Relaxed surfaces of Ga4Sc2O9 (P-3c1)

Miller indices refer to the conventional cell with roughly a = 5.6 Å, c = 11.3 Å. A slab's termination, or an adsorbate's site, needn't be the most stable one. Unless it was free, the lattice is the bulk crystal's, which may come from another functional.

A (11-20) slab (32 Ga, 72 O and 16 Sc atoms), relaxed in r2SCAN:
120
Lattice="9.7323 0 0 0 11.6281 0 0 0 25.3816" pbc="T T F"
O 1.456 1.124 7.492
O 4.985 1.086 7.497
O 4.748 4.728 7.497
O 8.276 4.69 7.492
O 8.163 1.022 7.651
Ga 4.866 2.907 7.709
O 1.569 4.792 7.651
Ga 8.17 2.851 7.763
Ga 1.563 2.963 7.763
O 0 8.721 8.194
O 3.228 8.22 8.442
O 6.504 9.222 8.442
Sc 3.24 5.998 8.525
Sc 6.493 11.444 8.525
Ga 0.04 0.253 8.599
Sc 3.223 0.411 8.557
O 3.22 2.656 8.642
O 6.513 3.158 8.642
Sc 6.509 5.403 8.557
Ga 9.693 5.561 8.599
O 0 2.907 8.744
Ga 1.555 8.724 9.098
Ga 8.177 8.718 9.098
O 8.106 6.68 9.156
Ga 4.866 8.721 9.202
O 1.627 10.763 9.156
O 1.401 6.641 9.434
O 5.104 6.711 9.368
O 4.629 10.731 9.368
O 8.332 10.801 9.434
O 6.333 0.95 10.278
O 3.4 4.864 10.278
O 0.195 1.006 10.426
O 9.537 4.808 10.426
Ga 3.269 2.93 10.515
Ga 6.463 2.884 10.515
O 3.228 0.984 10.569
Ga 0 2.907 10.58
O 6.504 4.83 10.569
O 8.122 8.443 11.107
O 4.866 8.721 11.101
O 1.611 9 11.107
Sc 8.126 0.218 11.302
Sc 1.606 5.596 11.302
Ga 4.891 5.85 11.269
Sc 8.107 6.117 11.277
Sc 1.625 11.325 11.277
Ga 4.842 11.593 11.269
O 8.076 2.577 11.439
O 4.866 2.907 11.412
O 1.656 3.237 11.439
O 3.258 6.763 11.993
Ga 3.258 8.7 12.023
Ga 6.474 8.742 12.023
O 6.474 10.68 11.993
Ga 0 8.721 12.094
O 0.14 6.785 12.27
O 6.346 6.801 12.271
O 3.386 10.641 12.271
O 9.593 10.657 12.27
O 1.48 0.987 13.111
O 5.006 0.971 13.111
O 4.727 4.843 13.111
O 8.252 4.827 13.111
Ga 4.866 2.907 13.288
O 8.125 0.949 13.388
Ga 1.608 2.928 13.358
Ga 8.124 2.886 13.358
O 1.608 4.865 13.388
O 3.21 8.391 13.943
O 6.522 9.051 13.943
O 0 8.721 13.97
Ga 0.024 0.035 14.113
Sc 3.241 0.303 14.105
Sc 6.491 5.511 14.105
Ga 9.708 5.779 14.113
Sc 3.26 6.032 14.079
Sc 6.472 11.41 14.079
O 3.255 2.629 14.275
O 0 2.907 14.28
O 6.477 3.185 14.275
O 8.094 6.798 14.812
Ga 4.866 8.721 14.802
O 1.638 10.644 14.812
Ga 1.597 8.698 14.867
Ga 8.135 8.744 14.867
O 5.061 6.82 14.956
O 4.671 10.622 14.956
O 1.467 6.764 15.104
O 8.266 10.678 15.104
O 6.267 0.827 15.947
O 3.466 4.987 15.947
O 0.237 0.897 16.013
O 9.495 4.917 16.013
O 3.239 0.866 16.225
Ga 0 2.907 16.18
O 6.493 4.949 16.225
Ga 3.311 2.904 16.283
Ga 6.421 2.91 16.283
O 4.866 8.721 16.638
O 8.086 8.47 16.74
O 1.646 8.972 16.74
Ga 4.906 6.067 16.783
Sc 8.089 6.225 16.824
Sc 1.643 11.217 16.824
Ga 4.827 11.375 16.783
Sc 8.106 0.184 16.857
O 8.094 2.406 16.939
O 1.638 3.408 16.939
Sc 1.627 5.63 16.857
O 4.866 2.907 17.188
Ga 3.303 8.665 17.619
Ga 6.429 8.777 17.619
O 3.297 6.836 17.731
Ga 0 8.721 17.672
O 6.435 10.606 17.731
O 0.119 6.9 17.885
O 6.323 6.938 17.89
O 3.41 10.504 17.89
O 9.614 10.542 17.885

A (10-10) slab (24 Ga, 54 O and 12 Sc atoms), relaxed in r2SCAN with the first 30 atoms held:
90
Lattice="5.6189 0 0 0 11.6281 0 0 0 28.1647" pbc="T T F"
O 1.797 0.966 12.316
O 3.822 6.78 12.316
Ga 0 0 12.464
O 0 2.907 12.464
Ga 1.847 2.907 12.464
Ga 0 5.814 12.464
O 0 8.721 12.464
Ga 3.772 8.721 12.464
O 1.797 4.848 12.612
O 3.822 10.662 12.612
O 4.592 4.848 13.946
O 1.027 10.662 13.946
Sc 2.809 0.245 14.086
O 4.849 0.966 14.094
O 2.809 2.617 14.086
Ga 4.695 2.907 14.064
Sc 2.809 6.059 14.086
O 0.77 6.78 14.094
O 2.809 8.431 14.086
Ga 0.923 8.721 14.064
Ga 1.886 2.907 15.731
O 0 3.197 15.708
O 2.039 4.848 15.7
Sc 0 5.57 15.708
Ga 3.733 8.721 15.731
O 0 9.011 15.708
O 3.579 10.662 15.7
Sc 0 11.384 15.708
O 1.783 0.966 15.849
O 3.836 6.78 15.849
O 2.408 2.975 7.432
O 3.211 8.789 7.432
O 4.323 1.003 7.489
O 1.296 6.817 7.489
Ga 4.197 2.915 7.67
O 4.391 4.824 7.698
Ga 1.422 8.729 7.67
O 1.228 10.638 7.698
Ga 2.792 5.785 7.917
Ga 2.827 11.599 7.917
O 5.469 2.626 9.139
Ga 1.733 2.928 9.116
O 0.15 8.44 9.139
Ga 3.886 8.742 9.116
Sc 5.6 0.265 9.158
O 1.713 4.864 9.201
Sc 0.019 6.08 9.158
O 3.906 10.678 9.201
O 1.966 0.988 9.317
O 3.653 6.802 9.317
O 2.766 3.188 10.812
O 4.845 4.841 10.831
O 2.853 9.002 10.812
O 0.774 10.655 10.831
Ga 4.659 2.901 10.859
Sc 2.82 5.553 10.916
Ga 0.96 8.716 10.859
Sc 2.799 11.367 10.916
O 4.614 0.966 10.981
O 1.005 6.78 10.981
O 4.592 0.971 17.161
O 1.027 6.785 17.161
Ga 2.814 0.013 17.279
Ga 4.618 2.905 17.318
Ga 2.805 5.827 17.279
Ga 1.001 8.719 17.318
O 2.756 2.888 17.375
O 2.863 8.702 17.375
O 4.579 4.851 17.465
O 1.04 10.665 17.465
O 1.727 4.881 18.74
O 3.892 10.695 18.74
O 5.557 2.589 18.941
O 0.062 8.403 18.941
Sc 0.006 0.243 19.03
O 1.997 0.942 18.996
Ga 1.794 2.907 18.979
Sc 5.613 6.057 19.03
O 3.621 6.756 18.996
Ga 3.825 8.721 18.979
Sc 2.761 5.49 20.369
Sc 2.858 11.305 20.369
Ga 4.391 2.911 20.468
O 4.741 4.751 20.53
Ga 1.228 8.725 20.468
O 0.878 10.565 20.53
O 2.573 3.327 20.605
O 3.046 9.141 20.605
O 4.372 1.063 20.694
O 1.247 6.878 20.694

A (11-22) slab (40 Ga, 90 O and 20 Sc atoms), relaxed in r2SCAN:
150
Lattice="9.7323 0 0 0 12.9146 0 0 0 27.8503" pbc="T T F"
O 4.701 2.846 7.647
O 8.075 6.148 7.629
O 4.837 6.233 7.59
O 1.313 3.147 7.829
O 6.785 0.634 7.932
O 1.607 7.11 7.902
Ga 6.451 6.503 8.314
Ga 9.644 6.536 8.404
Ga 3.309 6.583 8.433
O 0.063 10.627 8.442
O 3.164 10.542 8.512
O 6.275 10.568 8.467
Sc 6.238 2.353 8.666
Sc 3.14 2.971 8.705
Sc 1.558 9.173 8.856
Ga 0.125 2.929 9.115
Ga 4.835 9.6 9.149
Sc 7.998 9.64 9.146
O 6.445 8.155 9.2
Ga 6.394 12.35 9.192
Ga 3.154 12.19 9.304
O 9.458 8.119 9.399
O 3.477 8.191 9.39
Ga 9.655 12.212 9.36
O 3.003 1.064 9.544
O 8.095 3.245 9.75
O 3.19 5.194 9.779
O 0.035 5.3 9.832
O 9.598 1.074 9.866
O 6.444 5.609 10.123
O 8.019 11.621 10.114
O 4.769 11.838 10.154
O 4.867 3.118 10.26
O 1.545 12.036 10.367
O 6.39 1.007 10.464
O 1.444 3.195 10.509
Ga 8.127 5.007 10.728
Ga 4.811 4.941 10.843
Ga 1.611 5.056 10.863
O 1.455 9.323 10.935
O 5.035 9.384 11.077
Sc 1.654 1.302 11.238
O 8.038 9.257 11.223
Sc 6.455 7.753 11.285
Sc 8.072 1.744 11.433
Ga 9.689 8.056 11.431
Sc 3.242 8.261 11.547
Ga 4.969 1.703 11.552
O 1.585 6.817 11.621
O 4.666 6.694 11.812
O 8.271 6.693 11.798
Ga 1.563 11.024 11.937
Ga 4.839 11.127 11.878
Ga 8.097 11.051 11.923
O 3.259 2.059 12.424
O 8.131 3.954 12.354
O 4.888 4.207 12.603
O 3.208 10.36 12.586
O 8.263 12.844 12.58
O 4.722 12.863 12.632
O 0.119 1.966 12.662
O 6.424 2.033 12.823
O 1.657 4.514 12.792
O 9.703 10.615 12.763
O 1.619 12.735 12.836
O 6.465 10.94 12.907
Ga 0.016 3.761 13.395
Ga 3.292 3.814 13.436
Ga 6.517 3.854 13.429
O 6.308 8.086 13.425
O 0.167 8.108 13.467
O 3.209 7.988 13.67
Sc 6.51 0.127 13.844
Sc 1.604 6.56 13.819
Ga 0 0.345 13.925
Ga 4.866 6.803 13.925
Sc 3.222 0.564 14.007
Sc 8.129 7.046 14.032
O 6.523 5.617 14.181
O 3.424 5.52 14.425
O 9.565 5.498 14.384
Ga 3.215 9.752 14.422
Ga 6.44 9.791 14.414
Ga 9.717 9.845 14.455
O 3.267 2.666 14.943
O 8.113 0.87 15.014
O 3.309 11.573 15.027
O 0.029 2.991 15.087
O 8.075 9.091 15.058
O 5.01 0.743 15.218
O 4.844 9.399 15.248
O 9.613 11.639 15.188
O 1.47 0.762 15.27
O 6.524 3.246 15.264
O 6.473 11.547 15.426
O 1.602 9.652 15.497
Ga 1.636 2.554 15.927
Ga 8.17 2.582 15.913
Ga 4.893 2.479 15.972
O 5.066 6.912 16.038
O 1.461 6.912 16.053
O 8.147 6.789 16.229
Sc 6.49 5.344 16.303
Ga 4.763 11.902 16.299
Ga 0.044 5.55 16.42
Sc 1.66 11.861 16.418
O 1.694 4.348 16.627
Sc 3.277 5.852 16.566
Sc 8.078 12.303 16.613
O 4.698 4.221 16.773
O 8.277 4.282 16.915
Ga 8.121 8.55 16.988
Ga 4.921 8.665 17.007
Ga 1.606 8.598 17.122
O 8.288 10.411 17.341
O 3.343 12.599 17.386
O 8.187 1.569 17.484
O 4.865 10.487 17.59
O 4.963 1.767 17.696
O 1.713 1.984 17.737
O 3.288 7.996 17.727
O 9.698 8.305 18.018
O 0.135 12.531 17.985
O 6.543 8.411 18.071
O 1.637 10.36 18.1
O 6.729 12.542 18.306
Ga 0.077 1.393 18.49
Ga 6.578 1.415 18.546
O 6.255 5.415 18.46
O 0.274 5.487 18.452
Ga 3.338 1.255 18.658
Sc 1.734 3.965 18.704
Ga 4.897 4.006 18.702
O 3.287 5.451 18.651
Ga 9.608 10.676 18.735
Sc 8.174 4.432 18.995
Sc 6.592 10.635 19.145
Sc 3.494 11.253 19.185
O 6.568 3.063 19.338
O 3.458 3.037 19.383
O 9.67 2.979 19.408
Ga 6.424 7.023 19.417
Ga 0.089 7.069 19.446
Ga 3.281 7.102 19.537
O 2.947 0.057 19.918
O 8.125 6.495 19.949
O 8.419 10.459 20.022
O 1.657 7.458 20.221
O 5.031 10.76 20.203
O 4.895 7.373 20.26

A (11-20) slab (24 Ga, 54 O and 12 Sc atoms), relaxed in r2SCAN with the first 30 atoms held:
90
Lattice="9.7323 0 0 0 11.6281 0 0 0 22.5722" pbc="T T F"
O 0.148 0.966 10.273
O 6.348 0.966 10.259
Ga 0 2.907 10.323
O 3.384 4.848 10.259
O 9.584 4.848 10.273
Ga 3.267 2.907 10.363
Ga 6.466 2.907 10.363
O 3.236 0.966 10.516
O 6.496 4.848 10.516
Ga 4.866 0 11.286
Sc 8.11 0.245 11.286
O 8.11 2.617 11.286
O 4.866 2.907 11.286
O 1.622 3.197 11.286
Sc 1.622 5.57 11.286
Ga 4.866 5.814 11.286
Sc 8.11 6.059 11.286
O 8.11 8.431 11.286
O 4.866 8.721 11.286
O 1.622 9.011 11.286
Sc 1.622 11.384 11.286
O 3.236 6.78 12.056
O 6.496 10.662 12.056
Ga 0 8.721 12.249
Ga 3.267 8.721 12.21
Ga 6.466 8.721 12.21
O 0.148 6.78 12.299
O 6.348 6.78 12.313
O 3.384 10.662 12.313
O 9.584 10.662 12.299
O 1.478 1.077 7.438
O 8.255 4.737 7.438
O 4.992 1.064 7.483
O 4.74 4.75 7.483
O 8.141 0.999 7.601
Ga 4.866 2.907 7.629
Ga 8.147 2.855 7.627
Ga 1.586 2.959 7.627
O 1.592 4.815 7.601
O 0 8.721 8.3
Ga 0.031 0.192 8.526
Sc 3.224 0.359 8.531
O 3.215 2.636 8.522
O 0 2.907 8.528
O 6.517 3.178 8.522
Sc 6.509 5.455 8.531
Ga 9.701 5.622 8.526
Sc 3.243 6.031 8.528
O 3.248 8.255 8.526
O 6.485 9.188 8.526
Sc 6.489 11.411 8.528
O 8.091 6.712 9.167
Ga 1.566 8.721 9.202
Ga 8.166 8.721 9.202
O 1.642 10.73 9.167
Ga 4.866 8.721 9.35
O 1.431 6.668 9.433
O 5.085 6.721 9.443
O 4.648 10.721 9.443
O 8.302 10.775 9.433
O 1.431 0.854 13.139
O 5.085 0.907 13.129
O 4.648 4.907 13.129
O 8.302 4.961 13.139
Ga 4.866 2.907 13.222
O 8.091 0.898 13.406
Ga 1.566 2.907 13.37
Ga 8.166 2.907 13.37
O 1.642 4.916 13.406
Sc 3.243 0.217 14.044
O 3.248 2.44 14.046
O 6.485 3.374 14.046
Sc 6.489 5.597 14.044
Ga 0.031 6.006 14.046
Sc 3.224 6.173 14.041
O 0 8.721 14.044
Sc 6.509 11.269 14.041
Ga 9.701 11.436 14.046
O 3.215 8.45 14.05
O 6.517 8.992 14.05
O 0 2.907 14.272
Ga 4.866 8.721 14.943
Ga 8.147 8.669 14.945
Ga 1.586 8.773 14.945
O 8.141 6.813 14.971
O 1.592 10.629 14.971
O 1.478 6.892 15.134
O 4.992 6.878 15.089
O 4.74 10.564 15.089
O 8.255 10.551 15.134

A (11-20) slab with H added as an adsorbate (24 Ga, 1 H, 54 O and 12 Sc atoms, net moment 1 μB), relaxed in r2SCAN with the first 51 atoms held:
91
Lattice="9.7323 0 0 0 11.6281 0 0 0 22.5722" pbc="T T F"
O 1.478 1.077 6.188
O 4.992 1.064 6.233
O 8.255 4.737 6.188
O 4.74 4.75 6.233
O 8.141 0.999 6.351
Ga 4.866 2.907 6.379
Ga 8.147 2.855 6.377
Ga 1.586 2.959 6.377
O 1.592 4.815 6.351
O 0 8.721 7.05
Ga 0.031 0.192 7.276
Sc 3.224 0.359 7.281
O 3.215 2.636 7.272
O 0 2.907 7.278
O 6.517 3.178 7.272
Sc 6.509 5.455 7.281
Ga 9.701 5.622 7.276
Sc 3.243 6.031 7.278
O 3.248 8.255 7.276
O 6.485 9.188 7.276
Sc 6.489 11.411 7.278
O 8.091 6.712 7.917
O 1.642 10.73 7.917
Ga 1.566 8.721 7.952
Ga 8.166 8.721 7.952
Ga 4.866 8.721 8.1
O 1.431 6.668 8.183
O 5.085 6.721 8.193
O 4.648 10.721 8.193
O 8.302 10.775 8.183
O 0.148 0.966 9.023
O 6.348 0.966 9.009
O 3.384 4.848 9.009
O 9.584 4.848 9.023
Ga 0 2.907 9.073
Ga 3.267 2.907 9.113
Ga 6.466 2.907 9.113
O 3.236 0.966 9.266
O 6.496 4.848 9.266
Ga 4.866 0 10.036
Sc 8.11 0.245 10.036
O 8.11 2.617 10.036
O 4.866 2.907 10.036
O 1.622 3.197 10.036
Sc 1.622 5.57 10.036
Ga 4.866 5.814 10.036
Sc 8.11 6.059 10.036
O 8.11 8.431 10.036
O 4.866 8.721 10.036
O 1.622 9.011 10.036
Sc 1.622 11.384 10.036
O 3.215 6.785 10.756
O 6.51 10.654 10.759
Ga 3.252 8.736 10.859
Ga 6.492 8.705 10.891
Ga 9.718 8.712 10.889
O 9.565 10.645 10.927
O 6.343 6.731 11.036
O 0.192 6.797 10.955
O 3.377 10.714 11.036
O 8.351 4.847 11.757
O 1.367 0.908 11.906
O 5.097 0.923 11.867
O 4.608 4.887 11.852
Ga 4.861 2.908 11.973
Ga 8.069 2.927 12.007
O 8.092 0.995 12.073
Ga 1.63 2.901 12.053
O 1.601 4.857 12.136
Ga 0.027 6.017 12.724
O 3.241 8.463 12.721
O 9.65 8.762 12.725
O 6.587 8.977 12.749
Ga 9.72 11.3 12.73
Sc 3.285 0.19 12.793
O 3.249 2.424 12.818
O 6.464 3.4 12.824
Sc 6.51 5.604 12.79
Sc 3.245 6.2 12.754
Sc 6.555 11.248 12.77
O 9.709 2.981 13.098
O 8.166 6.658 13.561
Ga 1.554 8.747 13.58
Ga 4.923 8.719 13.606
O 1.63 10.6 13.624
H 9.665 2.219 13.688
O 1.482 6.883 13.775
O 4.998 6.863 13.771
O 4.766 10.571 13.773
O 8.285 10.719 13.785
Ga 8.154 8.631 13.913

A (11-20) slab with H added as an adsorbate (24 Ga, 1 H, 54 O and 12 Sc atoms, net moment 1 μB), relaxed in r2SCAN with the first 51 atoms held:
91
Lattice="9.7323 0 0 0 11.6281 0 0 0 22.5722" pbc="T T F"
O 1.478 1.077 6.188
O 4.992 1.064 6.233
O 8.255 4.737 6.188
O 4.74 4.75 6.233
O 8.141 0.999 6.351
Ga 4.866 2.907 6.379
Ga 8.147 2.855 6.377
Ga 1.586 2.959 6.377
O 1.592 4.815 6.351
O 0 8.721 7.05
Ga 0.031 0.192 7.276
Sc 3.224 0.359 7.281
O 3.215 2.636 7.272
O 0 2.907 7.278
O 6.517 3.178 7.272
Sc 6.509 5.455 7.281
Ga 9.701 5.622 7.276
Sc 3.243 6.031 7.278
O 3.248 8.255 7.276
O 6.485 9.188 7.276
Sc 6.489 11.411 7.278
O 8.091 6.712 7.917
O 1.642 10.73 7.917
Ga 1.566 8.721 7.952
Ga 8.166 8.721 7.952
Ga 4.866 8.721 8.1
O 1.431 6.668 8.183
O 5.085 6.721 8.193
O 4.648 10.721 8.193
O 8.302 10.775 8.183
O 0.148 0.966 9.023
O 6.348 0.966 9.009
O 3.384 4.848 9.009
O 9.584 4.848 9.023
Ga 0 2.907 9.073
Ga 3.267 2.907 9.113
Ga 6.466 2.907 9.113
O 3.236 0.966 9.266
O 6.496 4.848 9.266
Ga 4.866 0 10.036
Sc 8.11 0.245 10.036
O 8.11 2.617 10.036
O 4.866 2.907 10.036
O 1.622 3.197 10.036
Sc 1.622 5.57 10.036
Ga 4.866 5.814 10.036
Sc 8.11 6.059 10.036
O 8.11 8.431 10.036
O 4.866 8.721 10.036
O 1.622 9.011 10.036
Sc 1.622 11.384 10.036
O 6.489 10.656 10.732
O 3.22 6.797 10.775
Ga 6.485 8.696 10.87
Ga 3.238 8.755 10.896
O 0.161 6.851 10.991
Ga 9.713 8.798 10.988
O 3.421 10.702 11.044
O 9.591 10.742 10.97
O 6.362 6.721 11.051
O 1.64 1.015 11.591
O 5.104 0.933 11.846
O 8.387 4.852 11.808
O 4.606 4.901 11.871
Ga 4.852 2.938 11.966
Ga 1.667 2.952 12.036
Ga 8.168 2.942 12.057
O 1.605 4.857 12.112
O 8.036 0.747 12.284
Ga 0.159 0.364 12.595
Ga 0.03 5.99 12.714
O 6.553 9.023 12.735
Sc 6.368 11.256 12.687
Sc 3.226 0.245 12.782
O 6.502 3.362 12.768
Sc 6.441 5.551 12.766
Sc 3.15 6.28 12.788
O 3.101 8.543 12.774
O 0.044 2.485 12.85
O 3.283 2.468 12.866
O 9.505 8.919 12.86
O 8.1 6.554 13.648
Ga 4.81 8.766 13.61
O 1.44 10.997 13.564
O 1.376 6.86 13.707
O 4.966 6.92 13.736
Ga 8.015 8.354 13.792
O 4.694 10.608 13.769
Ga 1.42 8.923 13.878
O 7.528 9.465 15.13
H 8.066 9.455 15.926

A (11-20) slab (24 Ga, 54 O and 12 Sc atoms), relaxed in r2SCAN with the first 51 atoms held:
90
Lattice="9.7323 0 0 0 11.6281 0 0 0 22.5722" pbc="T T F"
O 1.478 1.077 6.188
O 4.992 1.064 6.233
O 8.255 4.737 6.188
O 4.74 4.75 6.233
O 8.141 0.999 6.351
Ga 4.866 2.907 6.379
Ga 8.147 2.855 6.377
Ga 1.586 2.959 6.377
O 1.592 4.815 6.351
O 0 8.721 7.05
Ga 0.031 0.192 7.276
Sc 3.224 0.359 7.281
O 3.215 2.636 7.272
O 0 2.907 7.278
O 6.517 3.178 7.272
Sc 6.509 5.455 7.281
Ga 9.701 5.622 7.276
Sc 3.243 6.031 7.278
O 3.248 8.255 7.276
O 6.485 9.188 7.276
Sc 6.489 11.411 7.278
O 8.091 6.712 7.917
O 1.642 10.73 7.917
Ga 1.566 8.721 7.952
Ga 8.166 8.721 7.952
Ga 4.866 8.721 8.1
O 1.431 6.668 8.183
O 5.085 6.721 8.193
O 4.648 10.721 8.193
O 8.302 10.775 8.183
O 0.148 0.966 9.023
O 6.348 0.966 9.009
O 3.384 4.848 9.009
O 9.584 4.848 9.023
Ga 0 2.907 9.073
Ga 3.267 2.907 9.113
Ga 6.466 2.907 9.113
O 3.236 0.966 9.266
O 6.496 4.848 9.266
Ga 4.866 0 10.036
Sc 8.11 0.245 10.036
O 8.11 2.617 10.036
O 4.866 2.907 10.036
O 1.622 3.197 10.036
Sc 1.622 5.57 10.036
Ga 4.866 5.814 10.036
Sc 8.11 6.059 10.036
O 8.11 8.431 10.036
O 4.866 8.721 10.036
O 1.622 9.011 10.036
Sc 1.622 11.384 10.036
O 6.502 10.65 10.75
O 3.23 6.792 10.75
Ga 0 8.721 10.831
Ga 6.48 8.704 10.849
O 0.188 6.804 10.929
Ga 3.252 8.738 10.85
O 9.542 10.64 10.929
O 6.339 6.74 11.032
O 3.392 10.702 11.031
O 1.412 0.834 11.86
O 5.1 0.909 11.876
O 4.633 4.905 11.878
O 8.32 4.98 11.861
Ga 4.866 2.907 11.963
O 8.096 0.881 12.133
Ga 1.562 2.913 12.092
Ga 8.17 2.9 12.092
O 1.639 4.932 12.131
Ga 0.042 6.041 12.727
O 3.22 8.468 12.711
O 0.004 8.726 12.651
O 6.516 8.973 12.708
Sc 6.506 11.24 12.75
Ga 9.691 11.4 12.726
Sc 3.239 0.217 12.776
O 3.237 2.426 12.765
O 6.495 3.386 12.764
Sc 6.491 5.595 12.776
Sc 3.226 6.202 12.751
O 0 2.907 12.992
Ga 4.869 8.72 13.615
Ga 8.162 8.664 13.587
Ga 1.576 8.779 13.594
O 8.157 6.822 13.662
O 1.577 10.624 13.665
O 1.469 6.916 13.823
O 4.988 6.884 13.8
O 8.261 10.526 13.823
O 4.746 10.557 13.8

A (11-20) slab (24 Ga, 54 O and 12 Sc atoms), relaxed in HSE06+D4 with the first 51 atoms held:
90
Lattice="9.7323 0 0 0 11.6281 0 0 0 22.5722" pbc="T T F"
O 1.478 1.077 6.188
O 4.992 1.064 6.233
O 8.255 4.737 6.188
O 4.74 4.75 6.233
O 8.141 0.999 6.351
Ga 4.866 2.907 6.379
Ga 8.147 2.855 6.377
Ga 1.586 2.959 6.377
O 1.592 4.815 6.351
O 0 8.721 7.05
Ga 0.031 0.192 7.276
Sc 3.224 0.359 7.281
O 3.215 2.636 7.272
O 0 2.907 7.278
O 6.517 3.178 7.272
Sc 6.509 5.455 7.281
Ga 9.701 5.622 7.276
Sc 3.243 6.031 7.278
O 3.248 8.255 7.276
O 6.485 9.188 7.276
Sc 6.489 11.411 7.278
O 8.091 6.712 7.917
O 1.642 10.73 7.917
Ga 1.566 8.721 7.952
Ga 8.166 8.721 7.952
Ga 4.866 8.721 8.1
O 1.431 6.668 8.183
O 5.085 6.721 8.193
O 4.648 10.721 8.193
O 8.302 10.775 8.183
O 0.148 0.966 9.023
O 6.348 0.966 9.009
O 3.384 4.848 9.009
O 9.584 4.848 9.023
Ga 0 2.907 9.073
Ga 3.267 2.907 9.113
Ga 6.466 2.907 9.113
O 3.236 0.966 9.266
O 6.496 4.848 9.266
Ga 4.866 0 10.036
Sc 8.11 0.245 10.036
O 8.11 2.617 10.036
O 4.866 2.907 10.036
O 1.622 3.197 10.036
Sc 1.622 5.57 10.036
Ga 4.866 5.814 10.036
Sc 8.11 6.059 10.036
O 8.11 8.431 10.036
O 4.866 8.721 10.036
O 1.622 9.011 10.036
Sc 1.622 11.384 10.036
O 3.227 6.791 10.734
O 6.505 10.651 10.734
Ga 0 8.721 10.807
Ga 3.25 8.736 10.829
Ga 6.482 8.707 10.829
O 0.186 6.803 10.903
O 9.546 10.639 10.903
O 6.344 6.742 11.012
O 3.388 10.7 11.012
O 1.417 0.82 11.84
O 8.316 4.994 11.84
O 5.096 0.899 11.862
Ga 4.866 2.907 11.945
O 4.636 4.915 11.862
O 8.091 0.871 12.106
Ga 1.566 2.914 12.059
Ga 8.167 2.9 12.059
O 1.641 4.943 12.106
O 0 8.721 12.62
Sc 3.241 0.211 12.739
O 3.236 2.422 12.727
O 6.497 3.392 12.727
Sc 6.491 5.603 12.739
Ga 0.04 6.055 12.693
Sc 3.224 6.206 12.72
O 3.217 8.467 12.68
O 6.515 8.975 12.68
Sc 6.508 11.236 12.72
Ga 9.692 11.388 12.693
O 0 2.907 12.939
Ga 8.158 8.663 13.546
Ga 1.574 8.779 13.546
O 8.157 6.828 13.631
Ga 4.866 8.721 13.568
O 1.575 10.615 13.631
O 1.469 6.924 13.783
O 4.981 6.889 13.759
O 8.263 10.519 13.783
O 4.751 10.553 13.759

A (11-20) slab with H added as an adsorbate (24 Ga, 1 H, 54 O and 12 Sc atoms, net moment 1 μB), relaxed in HSE06+D4 with the first 51 atoms held:
91
Lattice="9.7323 0 0 0 11.6281 0 0 0 22.5722" pbc="T T F"
O 1.478 1.077 6.188
O 4.992 1.064 6.233
O 8.255 4.737 6.188
O 4.74 4.75 6.233
O 8.141 0.999 6.351
Ga 4.866 2.907 6.379
Ga 8.147 2.855 6.377
Ga 1.586 2.959 6.377
O 1.592 4.815 6.351
O 0 8.721 7.05
Ga 0.031 0.192 7.276
Sc 3.224 0.359 7.281
O 3.215 2.636 7.272
O 0 2.907 7.278
O 6.517 3.178 7.272
Sc 6.509 5.455 7.281
Ga 9.701 5.622 7.276
Sc 3.243 6.031 7.278
O 3.248 8.255 7.276
O 6.485 9.188 7.276
Sc 6.489 11.411 7.278
O 8.091 6.712 7.917
O 1.642 10.73 7.917
Ga 1.566 8.721 7.952
Ga 8.166 8.721 7.952
Ga 4.866 8.721 8.1
O 1.431 6.668 8.183
O 5.085 6.721 8.193
O 4.648 10.721 8.193
O 8.302 10.775 8.183
O 0.148 0.966 9.023
O 6.348 0.966 9.009
O 3.384 4.848 9.009
O 9.584 4.848 9.023
Ga 0 2.907 9.073
Ga 3.267 2.907 9.113
Ga 6.466 2.907 9.113
O 3.236 0.966 9.266
O 6.496 4.848 9.266
Ga 4.866 0 10.036
Sc 8.11 0.245 10.036
O 8.11 2.617 10.036
O 4.866 2.907 10.036
O 1.622 3.197 10.036
Sc 1.622 5.57 10.036
Ga 4.866 5.814 10.036
Sc 8.11 6.059 10.036
O 8.11 8.431 10.036
O 4.866 8.721 10.036
O 1.622 9.011 10.036
Sc 1.622 11.384 10.036
O 6.488 10.659 10.713
O 3.216 6.794 10.758
Ga 6.487 8.701 10.85
Ga 3.237 8.753 10.876
O 9.596 10.741 10.939
O 6.366 6.724 11.031
O 0.161 6.848 10.961
Ga 9.714 8.798 10.961
O 3.415 10.702 11.025
O 1.641 1.007 11.58
O 5.1 0.928 11.833
O 8.384 4.87 11.784
Ga 4.853 2.941 11.949
O 4.61 4.91 11.857
Ga 1.664 2.952 12.01
Ga 8.169 2.973 12.02
O 1.606 4.863 12.086
O 8.041 0.705 12.27
Ga 0.158 0.346 12.563
Sc 3.227 0.243 12.745
O 6.505 3.372 12.729
Sc 6.437 5.567 12.735
Ga 0.032 6.006 12.683
O 3.105 8.538 12.742
O 6.555 9.029 12.708
Sc 6.366 11.251 12.658
O 0.031 2.484 12.792
O 3.281 2.469 12.829
Sc 3.15 6.283 12.755
O 9.515 8.911 12.822
O 1.442 10.991 13.527
O 8.098 6.567 13.606
Ga 4.809 8.766 13.567
O 1.382 6.864 13.669
O 4.964 6.923 13.694
O 4.695 10.603 13.727
Ga 8.021 8.363 13.751
Ga 1.424 8.927 13.835
O 7.565 9.484 15.086
H 8.106 9.48 15.876
